Relaxed point defects in Co3Pd (P63/mmc)

Each is one defect in a periodic cell, named by the atoms that it adds and removes. Nearby atoms may have rearranged, and its site needn't be the most stable one. Unless it was free, the lattice is the bulk crystal's, which may come from another functional.

Ca in place of one Co atom (CaCo47Pd16, net moment 92.8 μB), relaxed in r2SCAN:
64
Lattice="-2.5862 4.4794 8.2115 2.5862 -4.4794 8.2115 10.3448 0 0" pbc="T T T"
Co 1.191 -0.691 3.067
Co 3.974 -0.697 3.068
Co 6.378 -0.678 3.054
Co 9.14 -0.673 3.054
Co 0.006 1.442 3.083
Co 5.163 1.438 3.081
Pd 7.759 1.515 3.055
Pd 2.583 1.434 3.152
Pd 7.778 -1.529 5.034
Pd 2.565 -1.5 5.07
Co 1.171 0.69 5.138
Co 3.995 0.689 5.123
Co 6.413 0.696 5.093
Co 9.114 0.697 5.106
Co 5.179 -1.399 5.155
Co 10.337 -1.394 5.156
Co 6.493 -0.682 7.047
Pd 5.169 -3.045 7.112
Co 3.864 -0.684 7.065
Pd 2.576 1.516 7.125
Pd 7.769 1.525 7.13
Co 2.593 -3.038 7.181
Co 7.749 -3.041 7.183
Pd 10.345 -2.964 7.21
Co 1.23 -0.698 7.166
Co 9.103 -0.698 7.151
Co -0.004 1.382 7.204
Co -1.395 3.789 7.197
Co 1.388 3.783 7.197
Co 3.792 3.801 7.21
Co 6.553 3.806 7.21
Co 5.177 1.299 7.261
Co 3.717 -3.88 9.238
Co 6.63 -3.886 9.238
Co 8.991 -3.78 9.238
Co 11.701 -3.778 9.238
Pd 2.522 -1.485 9.238
Ca 5.182 -1.498 9.238
Pd 7.827 -1.485 9.238
Co 10.344 -1.342 9.238
Co 1.248 0.731 9.238
Co 9.096 0.727 9.238
Co 3.822 0.829 9.238
Co 6.53 0.83 9.238
Pd -0.003 2.981 9.238
Co 2.595 3.012 9.238
Pd 5.174 2.999 9.238
Co 7.75 3.022 9.238
Co 5.177 1.299 11.215
Co 1.23 -0.698 11.31
Co 9.103 -0.698 11.325
Co -0.004 1.382 11.272
Pd 7.769 1.525 11.346
Co 3.864 -0.684 11.411
Co 6.493 -0.682 11.429
Pd 2.576 1.516 11.351
Co 5.179 -1.399 13.321
Co 10.337 -1.394 13.32
Co 1.171 0.69 13.338
Pd 2.565 -1.5 13.406
Pd 7.778 -1.529 13.442
Co 3.995 0.689 13.353
Co 6.413 0.696 13.383
Co 9.114 0.697 13.37

Ca in place of one Pd atom (CaCo48Pd15, net moment 94.3 μB), relaxed in r2SCAN:
64
Lattice="-2.5862 4.4794 8.2115 2.5862 -4.4794 8.2115 10.3448 0 0" pbc="T T T"
Pd 2.556 1.515 3.033
Pd 7.785 1.508 3.034
Co 1.217 -0.714 3.086
Co 3.959 -0.701 3.08
Co 6.393 -0.703 3.077
Co 9.116 -0.718 3.082
Co 5.174 1.409 3.077
Co -0.006 1.333 3.172
Pd 2.585 -1.494 5.129
Pd 7.756 -1.495 5.132
Co 5.181 -1.431 5.098
Co 10.333 -1.409 5.138
Co 1.246 0.72 5.132
Co 3.937 0.723 5.098
Co 6.386 0.7 5.093
Co 9.119 0.694 5.127
Co 2.58 -3.146 7.093
Co 1.152 -0.672 7.093
Co 4.028 -0.661 7.072
Pd 7.756 1.492 7.145
Co 7.76 -3.07 7.187
Pd 5.143 -2.964 7.231
Pd 10.371 -2.971 7.23
Co 6.406 -0.699 7.174
Co 9.108 -0.705 7.183
Co -0.01 1.411 7.179
Co 5.184 1.418 7.174
Pd 2.59 1.456 7.231
Co -1.369 3.765 7.179
Co 1.373 3.779 7.184
Co 3.807 3.776 7.187
Co 6.53 3.761 7.183
Co 3.812 -3.883 9.238
Co 11.716 -3.881 9.238
Co 6.544 -3.781 9.238
Co 8.963 -3.784 9.238
Ca 2.6 -1.485 9.238
Pd 7.759 -1.499 9.238
Co 5.27 -1.352 9.238
Co 10.255 -1.351 9.238
Co 6.441 0.732 9.238
Co 9.078 0.731 9.238
Co 1.129 0.763 9.238
Co 4.05 0.761 9.238
Pd 0.003 2.988 9.238
Pd 5.168 2.989 9.238
Co 7.759 3.017 9.238
Co 2.583 3.078 9.238
Pd 2.59 1.456 11.245
Co 6.406 -0.699 11.302
Co 9.108 -0.705 11.293
Co -0.01 1.411 11.297
Co 5.184 1.418 11.302
Pd 7.756 1.492 11.331
Co 1.152 -0.672 11.383
Co 4.028 -0.661 11.404
Pd 2.585 -1.494 13.347
Pd 7.756 -1.495 13.344
Co 10.333 -1.409 13.338
Co 1.246 0.72 13.344
Co 9.119 0.694 13.349
Co 5.181 -1.431 13.378
Co 3.937 0.723 13.378
Co 6.386 0.7 13.383
